Relaxed structures from a DFT study of these cases:
- the reaction HfCl4 → HfCl3* + Cl* on bare C54-TiSi2(001)
- HfCl4 adsorbed on bare C54-TiSi2(001)

They can include metastable forms and reference structures, such as a clean host or a free molecule. Learned potentials proposed many of the starting structures, and made any amorphous part.

A slab (Cl4HfSi64Ti32), relaxed in r2SCAN+rVV10 with the first 48 atoms held:
101
Lattice="12.5473 0 0 -1.763 12.492 0 0 0 25" pbc="T T F"
Si 4.962 0.254 6
Ti 2.242 0.781 6
Si 12.07 1.307 6
Si 9.447 1.816 6
Ti 6.727 2.342 6
Si 4.008 2.869 6
Si 1.384 3.377 6
Ti 11.212 3.904 6
Si 8.493 4.43 6
Si 5.869 4.939 6
Ti 3.15 5.465 6
Si 0.43 5.992 6
Si 10.354 6.5 6
Ti 7.634 7.027 6
Si 4.915 7.553 6
Si 2.292 8.062 6
Ti -0.428 8.588 6
Si 9.4 9.115 6
Si 6.776 9.623 6
Ti 4.057 10.15 6
Si 1.338 10.676 6
Si -1.286 11.184 6
Ti 8.542 11.711 6
Si 5.822 12.238 6
Ti 0 0 8.127
Si 9.828 0.527 8.127
Si 7.204 1.035 8.127
Ti 4.485 1.562 8.127
Si 1.765 2.088 8.127
Si 11.689 2.596 8.127
Ti 8.97 3.123 8.127
Si 6.25 3.65 8.127
Si 3.627 4.158 8.127
Ti 0.907 4.684 8.127
Si 10.735 5.211 8.127
Si 8.112 5.719 8.127
Ti 5.392 6.246 8.127
Si 2.673 6.773 8.127
Si 0.049 7.281 8.127
Ti 9.877 7.808 8.127
Si 7.158 8.334 8.127
Si 4.534 8.842 8.127
Ti 1.814 9.369 8.127
Si -0.905 9.896 8.127
Si 9.019 10.404 8.127
Ti 6.299 10.93 8.127
Si 3.58 11.457 8.127
Si 0.956 11.965 8.127
Si 0.933 1.045 10.248
Ti 10.767 1.564 10.237
Si -0.016 3.636 10.249
Ti 3.605 7.795 10.242
Si 5.395 9.865 10.233
Si 3.57 0.544 10.349
Si 8.054 2.064 10.268
Si 5.386 2.644 10.265
Ti 2.695 3.122 10.319
Si 9.906 4.1 10.282
Ti 7.205 4.689 10.287
Si 4.467 5.226 10.318
Si 1.84 5.713 10.258
Ti 11.653 6.246 10.327
Si 8.962 6.764 10.259
Si 6.316 7.283 10.252
Si 0.891 8.328 10.264
Si 10.803 8.857 10.261
Ti 8.107 9.376 10.322
Si 2.745 10.376 10.317
Ti 0.013 10.934 10.331
Si 9.829 11.512 10.281
Si 7.211 11.995 10.291
Ti 4.506 12.472 10.289
Si 5.762 1.408 12.275
Si 7.728 3.276 12.314
Si 6.651 6.126 12.338
Si 5.012 10.992 12.295
Si 11.129 0.335 12.443
Ti 0.418 2.337 12.402
Si 10.286 2.772 12.44
Si 2.185 4.549 12.358
Si -0.383 4.789 12.358
Ti 9.467 5.426 12.356
Si 4.055 6.575 12.444
Ti 1.343 7.004 12.404
Si 11.155 7.739 12.396
Si 8.622 7.894 12.392
Ti 5.892 8.594 12.399
Si 3.207 9.004 12.445
Si 0.632 9.488 12.372
Ti 10.284 10.195 12.362
Si 7.58 10.809 12.385
Si -0.574 12.394 12.359
Si 3.144 1.759 12.526
Ti 4.958 3.889 12.51
Ti 2.343 11.721 12.5
Ti 8.426 0.789 12.564
Hf 4.672 1.52 14.645
Cl 7.3 0.888 14.878
Cl 5.34 3.917 14.926
Cl 2.586 11.55 14.911
Cl 2.724 1.905 15.972

A slab (Cl4HfSi64Ti32), relaxed in r2SCAN+rVV10 with the first 48 atoms held:
101
Lattice="12.5473 0 0 -1.763 12.492 0 0 0 25" pbc="T T F"
Si 4.962 0.254 6
Ti 2.242 0.781 6
Si 12.07 1.307 6
Si 9.447 1.816 6
Ti 6.727 2.342 6
Si 4.008 2.869 6
Si 1.384 3.377 6
Ti 11.212 3.904 6
Si 8.493 4.43 6
Si 5.869 4.939 6
Ti 3.15 5.465 6
Si 0.43 5.992 6
Si 10.354 6.5 6
Ti 7.634 7.027 6
Si 4.915 7.553 6
Si 2.292 8.062 6
Ti -0.428 8.588 6
Si 9.4 9.115 6
Si 6.776 9.623 6
Ti 4.057 10.15 6
Si 1.338 10.676 6
Si -1.286 11.184 6
Ti 8.542 11.711 6
Si 5.822 12.238 6
Ti 0 0 8.127
Si 9.828 0.527 8.127
Si 7.204 1.035 8.127
Ti 4.485 1.562 8.127
Si 1.765 2.088 8.127
Si 11.689 2.596 8.127
Ti 8.97 3.123 8.127
Si 6.25 3.65 8.127
Si 3.627 4.158 8.127
Ti 0.907 4.684 8.127
Si 10.735 5.211 8.127
Si 8.112 5.719 8.127
Ti 5.392 6.246 8.127
Si 2.673 6.773 8.127
Si 0.049 7.281 8.127
Ti 9.877 7.808 8.127
Si 7.158 8.334 8.127
Si 4.534 8.842 8.127
Ti 1.814 9.369 8.127
Si -0.905 9.896 8.127
Si 9.019 10.404 8.127
Ti 6.299 10.93 8.127
Si 3.58 11.457 8.127
Si 0.956 11.965 8.127
Ti 2.697 3.122 10.237
Si 6.305 7.299 10.241
Ti 8.088 9.369 10.244
Si 9.872 11.439 10.241
Si 3.532 0.588 10.285
Si 0.916 1.069 10.287
Ti 10.757 1.548 10.306
Si 8.072 2.069 10.279
Si 5.399 2.616 10.27
Si -0.006 3.629 10.269
Si 9.868 4.178 10.279
Ti 7.182 4.698 10.305
Si 4.476 5.177 10.288
Si 1.861 5.657 10.284
Ti -0.861 6.25 10.294
Si 8.951 6.794 10.311
Ti 3.591 7.798 10.332
Si 0.898 8.32 10.259
Si 10.803 8.842 10.258
Si 5.373 9.897 10.259
Si 2.732 10.417 10.26
Ti 0.039 10.939 10.333
Si 7.224 11.944 10.311
Ti 4.491 12.488 10.293
Si 11.255 0.072 12.318
Si 5.732 1.412 12.326
Si 10.282 2.971 12.341
Si 7.66 3.279 12.341
Si -0.341 4.831 12.325
Si 6.685 6.173 12.318
Si 4.113 6.346 12.386
Ti 1.406 6.978 12.36
Si 11.103 7.677 12.357
Si 8.525 8.139 12.438
Ti 5.812 8.58 12.398
Si 3.08 9.296 12.392
Si 0.549 9.439 12.39
Ti 10.364 10.157 12.397
Si 7.648 10.598 12.439
Si 5.07 11.062 12.358
Ti 2.218 11.757 12.36
Si -0.489 12.392 12.386
Ti 8.533 0.801 12.477
Si 3.115 1.917 12.454
Ti 0.401 2.364 12.547
Ti 4.993 3.883 12.548
Si 2.278 4.328 12.454
Ti 9.415 5.448 12.478
Hf 8.969 3.124 14.535
Cl 8.462 0.741 14.943
Cl 11.551 2.467 14.906
Cl 6.393 3.775 14.912
Cl 9.478 5.506 14.944

A slab (Cl4HfSi64Ti32), relaxed in r2SCAN+rVV10 with the first 48 atoms held:
101
Lattice="12.5473 0 0 -1.763 12.492 0 0 0 25" pbc="T T F"
Si 4.962 0.254 6
Ti 2.242 0.781 6
Si 12.07 1.307 6
Si 9.447 1.816 6
Ti 6.727 2.342 6
Si 4.008 2.869 6
Si 1.384 3.377 6
Ti 11.212 3.904 6
Si 8.493 4.43 6
Si 5.869 4.939 6
Ti 3.15 5.465 6
Si 0.43 5.992 6
Si 10.354 6.5 6
Ti 7.634 7.027 6
Si 4.915 7.553 6
Si 2.292 8.062 6
Ti -0.428 8.588 6
Si 9.4 9.115 6
Si 6.776 9.623 6
Ti 4.057 10.15 6
Si 1.338 10.676 6
Si -1.286 11.184 6
Ti 8.542 11.711 6
Si 5.822 12.238 6
Ti 0 0 8.127
Si 9.828 0.527 8.127
Si 7.204 1.035 8.127
Ti 4.485 1.562 8.127
Si 1.765 2.088 8.127
Si 11.689 2.596 8.127
Ti 8.97 3.123 8.127
Si 6.25 3.65 8.127
Si 3.627 4.158 8.127
Ti 0.907 4.684 8.127
Si 10.735 5.211 8.127
Si 8.112 5.719 8.127
Ti 5.392 6.246 8.127
Si 2.673 6.773 8.127
Si 0.049 7.281 8.127
Ti 9.877 7.808 8.127
Si 7.158 8.334 8.127
Si 4.534 8.842 8.127
Ti 1.814 9.369 8.127
Si -0.905 9.896 8.127
Si 9.019 10.404 8.127
Ti 6.299 10.93 8.127
Si 3.58 11.457 8.127
Si 0.956 11.965 8.127
Si 3.569 0.506 10.234
Si 9.874 4.186 10.249
Ti 8.077 9.374 10.242
Si 2.727 10.424 10.244
Ti 4.525 12.49 10.246
Si 0.905 1.051 10.288
Ti 10.744 1.567 10.349
Si 8.041 2.072 10.257
Si 5.417 2.557 10.327
Ti 2.708 3.104 10.285
Si -0.016 3.69 10.342
Ti 7.191 4.69 10.326
Si 4.51 5.169 10.257
Si 1.813 5.748 10.259
Ti 11.651 6.249 10.302
Si 8.935 6.824 10.279
Si 6.308 7.299 10.258
Ti 3.623 7.815 10.302
Si 0.904 8.31 10.286
Si 10.818 8.821 10.267
Si 5.358 9.936 10.291
Ti 0.024 10.918 10.301
Si 9.871 11.431 10.255
Si 7.248 11.927 10.291
Si 3.22 1.656 12.296
Si 2.168 4.493 12.276
Si 4.126 6.328 12.298
Si 3.118 9.309 12.331
Si 11.28 0.051 12.363
Ti 8.557 0.751 12.388
Si 10.184 3.093 12.365
Si 7.622 3.192 12.38
Ti 9.321 5.5 12.385
Si 6.656 6.161 12.381
Si 11.11 7.606 12.376
Si 8.513 8.154 12.433
Ti 5.803 8.617 12.392
Si 0.55 9.492 12.384
Ti 10.38 10.126 12.406
Si 7.641 10.579 12.444
Si 4.97 11.267 12.435
Ti 2.238 11.716 12.395
Si -0.472 12.342 12.382
Si 5.834 1.196 12.454
Ti 0.46 2.384 12.488
Ti 4.894 3.869 12.529
Si -0.443 4.966 12.535
Ti 1.434 6.99 12.496
Hf 1.092 4.655 14.645
Cl 3.72 3.964 14.849
Cl 0.694 2.207 14.91
Cl 1.847 7.028 14.913
Cl 11.721 5.109 15.988

A slab (Cl4HfSi64Ti32), relaxed in r2SCAN+rVV10 with the first 48 atoms held:
101
Lattice="12.5473 0 0 -1.763 12.492 0 0 0 25" pbc="T T F"
Si 4.962 0.254 6
Ti 2.242 0.781 6
Si 12.07 1.307 6
Si 9.447 1.816 6
Ti 6.727 2.342 6
Si 4.008 2.869 6
Si 1.384 3.377 6
Ti 11.212 3.904 6
Si 8.493 4.43 6
Si 5.869 4.939 6
Ti 3.15 5.465 6
Si 0.43 5.992 6
Si 10.354 6.5 6
Ti 7.634 7.027 6
Si 4.915 7.553 6
Si 2.292 8.062 6
Ti -0.428 8.588 6
Si 9.4 9.115 6
Si 6.776 9.623 6
Ti 4.057 10.15 6
Si 1.338 10.676 6
Si -1.286 11.184 6
Ti 8.542 11.711 6
Si 5.822 12.238 6
Ti 0 0 8.127
Si 9.828 0.527 8.127
Si 7.204 1.035 8.127
Ti 4.485 1.562 8.127
Si 1.765 2.088 8.127
Si 11.689 2.596 8.127
Ti 8.97 3.123 8.127
Si 6.25 3.65 8.127
Si 3.627 4.158 8.127
Ti 0.907 4.684 8.127
Si 10.735 5.211 8.127
Si 8.112 5.719 8.127
Ti 5.392 6.246 8.127
Si 2.673 6.773 8.127
Si 0.049 7.281 8.127
Ti 9.877 7.808 8.127
Si 7.158 8.334 8.127
Si 4.534 8.842 8.127
Ti 1.814 9.369 8.127
Si -0.905 9.896 8.127
Si 9.019 10.404 8.127
Ti 6.299 10.93 8.127
Si 3.58 11.457 8.127
Si 0.956 11.965 8.127
Ti 10.768 1.539 10.234
Si 5.382 2.629 10.246
Ti 7.149 4.696 10.22
Si 1.803 5.777 10.238
Ti 3.605 7.815 10.241
Ti 0.021 10.933 10.246
Si 3.562 0.505 10.254
Si 8.035 2.128 10.312
Si -0.026 3.635 10.269
Si 9.888 4.173 10.301
Si 4.436 5.267 10.279
Ti -0.866 6.26 10.276
Si 8.973 6.698 10.291
Si 6.348 7.238 10.286
Si 0.868 8.382 10.279
Si 10.792 8.846 10.268
Ti 8.098 9.344 10.341
Si 5.395 9.865 10.256
Si 2.763 10.361 10.282
Si 9.842 11.493 10.308
Si 7.208 12.003 10.291
Ti 6.263 0.005 10.357
Si 0.927 1.004 10.351
Ti 2.684 3.134 10.352
Si 10.318 2.808 12.279
Si 2.199 4.703 12.346
Si -0.351 4.871 12.317
Si 5.693 1.528 12.361
Si 3.152 1.569 12.381
Si 7.537 3.483 12.388
Ti 4.847 3.949 12.373
Si 6.693 5.912 12.426
Si 4.072 6.613 12.439
Ti 1.304 7.089 12.394
Si 11.159 7.679 12.379
Si 8.62 7.805 12.398
Ti 5.937 8.552 12.394
Si 3.168 9.041 12.428
Si 0.474 9.703 12.417
Ti 10.255 10.145 12.395
Si 7.63 10.865 12.391
Si 5.082 10.973 12.374
Ti 2.331 11.669 12.381
Ti 8.471 0.868 12.542
Ti 0.453 2.389 12.534
Si -0.473 12.088 12.482
Si 11.159 0.383 12.561
Ti 9.466 5.306 12.633
Hf 10.641 1.922 14.738
Cl 8.252 1.194 14.957
Cl 0.466 2.701 14.957
Cl 9.873 4.425 15.041
Cl 11.226 0.042 16.063

A slab (Cl4HfSi64Ti32), relaxed in r2SCAN+rVV10 with the first 48 atoms held:
101
Lattice="12.5473 0 0 -1.763 12.492 0 0 0 25" pbc="T T F"
Si 4.962 0.254 6
Ti 2.242 0.781 6
Si 12.07 1.307 6
Si 9.447 1.816 6
Ti 6.727 2.342 6
Si 4.008 2.869 6
Si 1.384 3.377 6
Ti 11.212 3.904 6
Si 8.493 4.43 6
Si 5.869 4.939 6
Ti 3.15 5.465 6
Si 0.43 5.992 6
Si 10.354 6.5 6
Ti 7.634 7.027 6
Si 4.915 7.553 6
Si 2.292 8.062 6
Ti -0.428 8.588 6
Si 9.4 9.115 6
Si 6.776 9.623 6
Ti 4.057 10.15 6
Si 1.338 10.676 6
Si -1.286 11.184 6
Ti 8.542 11.711 6
Si 5.822 12.238 6
Ti 0 0 8.127
Si 9.828 0.527 8.127
Si 7.204 1.035 8.127
Ti 4.485 1.562 8.127
Si 1.765 2.088 8.127
Si 11.689 2.596 8.127
Ti 8.97 3.123 8.127
Si 6.25 3.65 8.127
Si 3.627 4.158 8.127
Ti 0.907 4.684 8.127
Si 10.735 5.211 8.127
Si 8.112 5.719 8.127
Ti 5.392 6.246 8.127
Si 2.673 6.773 8.127
Si 0.049 7.281 8.127
Ti 9.877 7.808 8.127
Si 7.158 8.334 8.127
Si 4.534 8.842 8.127
Ti 1.814 9.369 8.127
Si -0.905 9.896 8.127
Si 9.019 10.404 8.127
Ti 6.299 10.93 8.127
Si 3.58 11.457 8.127
Si 0.956 11.965 8.127
Si 6.302 7.328 10.248
Ti 8.073 9.376 10.246
Si 2.748 10.429 10.246
Si 9.876 11.414 10.237
Ti 4.504 12.478 10.229
Si 3.54 0.522 10.255
Si 0.921 1.048 10.292
Ti 10.773 1.534 10.293
Si 8.069 2.019 10.251
Si 5.425 2.527 10.282
Ti 2.715 3.123 10.326
Si -0.025 3.678 10.336
Si 9.841 4.225 10.254
Ti 7.148 4.698 10.32
Si 4.482 5.215 10.259
Si 1.847 5.721 10.251
Ti -0.872 6.254 10.293
Si 8.938 6.811 10.319
Ti 3.604 7.817 10.328
Si 0.889 8.331 10.255
Si 10.814 8.82 10.272
Si 5.354 9.948 10.292
Ti 0.031 10.929 10.304
Si 7.241 11.949 10.341
Si 10.259 2.999 12.246
Si 11.265 0.034 12.308
Si 7.642 3.189 12.288
Ti 4.989 3.858 12.345
Si 6.663 6.227 12.348
Si 5.875 1.193 12.441
Si 3.283 1.692 12.363
Si 2.165 4.591 12.37
Si 4.14 6.319 12.4
Ti 1.425 7.052 12.371
Si 11.142 7.61 12.372
Si 8.512 8.156 12.447
Ti 5.795 8.652 12.399
Si 3.098 9.291 12.354
Si 0.55 9.492 12.368
Ti 10.369 10.125 12.407
Si 5.015 11.314 12.44
Ti 2.253 11.709 12.4
Si -0.475 12.347 12.389
Ti 0.381 2.353 12.483
Si -0.43 4.982 12.518
Ti 9.366 5.451 12.498
Si 7.653 10.581 12.464
Ti 8.594 0.82 12.569
Hf 11.045 3.805 14.61
Cl 9.436 1.626 14.865
Cl 0.296 2.1 14.9
Cl 9.005 5.223 14.91
Cl -0.255 5.325 15.959

A slab (Cl4HfSi64Ti32), relaxed in r2SCAN+rVV10 with the first 48 atoms held:
101
Lattice="12.5473 0 0 -1.763 12.492 0 0 0 25" pbc="T T F"
Si 4.962 0.254 6
Ti 2.242 0.781 6
Si 12.07 1.307 6
Si 9.447 1.816 6
Ti 6.727 2.342 6
Si 4.008 2.869 6
Si 1.384 3.377 6
Ti 11.212 3.904 6
Si 8.493 4.43 6
Si 5.869 4.939 6
Ti 3.15 5.465 6
Si 0.43 5.992 6
Si 10.354 6.5 6
Ti 7.634 7.027 6
Si 4.915 7.553 6
Si 2.292 8.062 6
Ti -0.428 8.588 6
Si 9.4 9.115 6
Si 6.776 9.623 6
Ti 4.057 10.15 6
Si 1.338 10.676 6
Si -1.286 11.184 6
Ti 8.542 11.711 6
Si 5.822 12.238 6
Ti 0 0 8.127
Si 9.828 0.527 8.127
Si 7.204 1.035 8.127
Ti 4.485 1.562 8.127
Si 1.765 2.088 8.127
Si 11.689 2.596 8.127
Ti 8.97 3.123 8.127
Si 6.25 3.65 8.127
Si 3.627 4.158 8.127
Ti 0.907 4.684 8.127
Si 10.735 5.211 8.127
Si 8.112 5.719 8.127
Ti 5.392 6.246 8.127
Si 2.673 6.773 8.127
Si 0.049 7.281 8.127
Ti 9.877 7.808 8.127
Si 7.158 8.334 8.127
Si 4.534 8.842 8.127
Ti 1.814 9.369 8.127
Si -0.905 9.896 8.127
Si 9.019 10.404 8.127
Ti 6.299 10.93 8.127
Si 3.58 11.457 8.127
Si 0.956 11.965 8.127
Si 8.073 2.056 10.246
Ti 2.687 3.145 10.233
Ti -0.876 6.243 10.246
Ti 8.085 9.362 10.24
Si 9.887 11.399 10.238
Ti 4.544 12.48 10.22
Si 3.565 0.512 10.301
Si 0.935 1.047 10.271
Si 5.419 2.558 10.311
Si 9.892 4.18 10.254
Si 4.483 5.173 10.292
Si 1.851 5.682 10.308
Si 8.928 6.817 10.283
Si 6.295 7.311 10.256
Ti 3.592 7.833 10.342
Si 0.898 8.332 10.27
Si 10.822 8.796 10.279
Si 5.342 9.937 10.286
Si 2.719 10.48 10.292
Ti 0.01 10.916 10.273
Si 7.255 11.909 10.28
Ti 10.771 1.551 10.353
Si -0.019 3.679 10.351
Ti 7.192 4.679 10.356
Si 3.141 1.881 12.278
Si -0.502 12.302 12.318
Si 9.493 12.473 12.345
Ti 8.607 0.735 12.373
Si 5.914 1.206 12.382
Si 10.305 3.117 12.382
Si 7.765 3.156 12.362
Ti 9.361 5.508 12.38
Si 6.611 6.203 12.373
Si 4.062 6.313 12.39
Ti 1.438 7.033 12.394
Si 11.213 7.475 12.414
Si 8.517 8.141 12.431
Ti 5.755 8.623 12.395
Si 3.073 9.374 12.401
Si 0.532 9.501 12.38
Ti 10.386 10.087 12.396
Si 7.624 10.558 12.444
Si 5 11.261 12.424
Ti 0.457 2.295 12.535
Ti 4.988 3.819 12.543
Si -0.379 5.089 12.482
Si 2.3 4.299 12.561
Ti 2.223 11.873 12.637
Hf 2.819 2.761 14.74
Cl 3.589 0.261 15.046
Cl 0.447 1.979 14.958
Cl 5.206 3.495 14.958
Cl 2.232 4.633 16.074
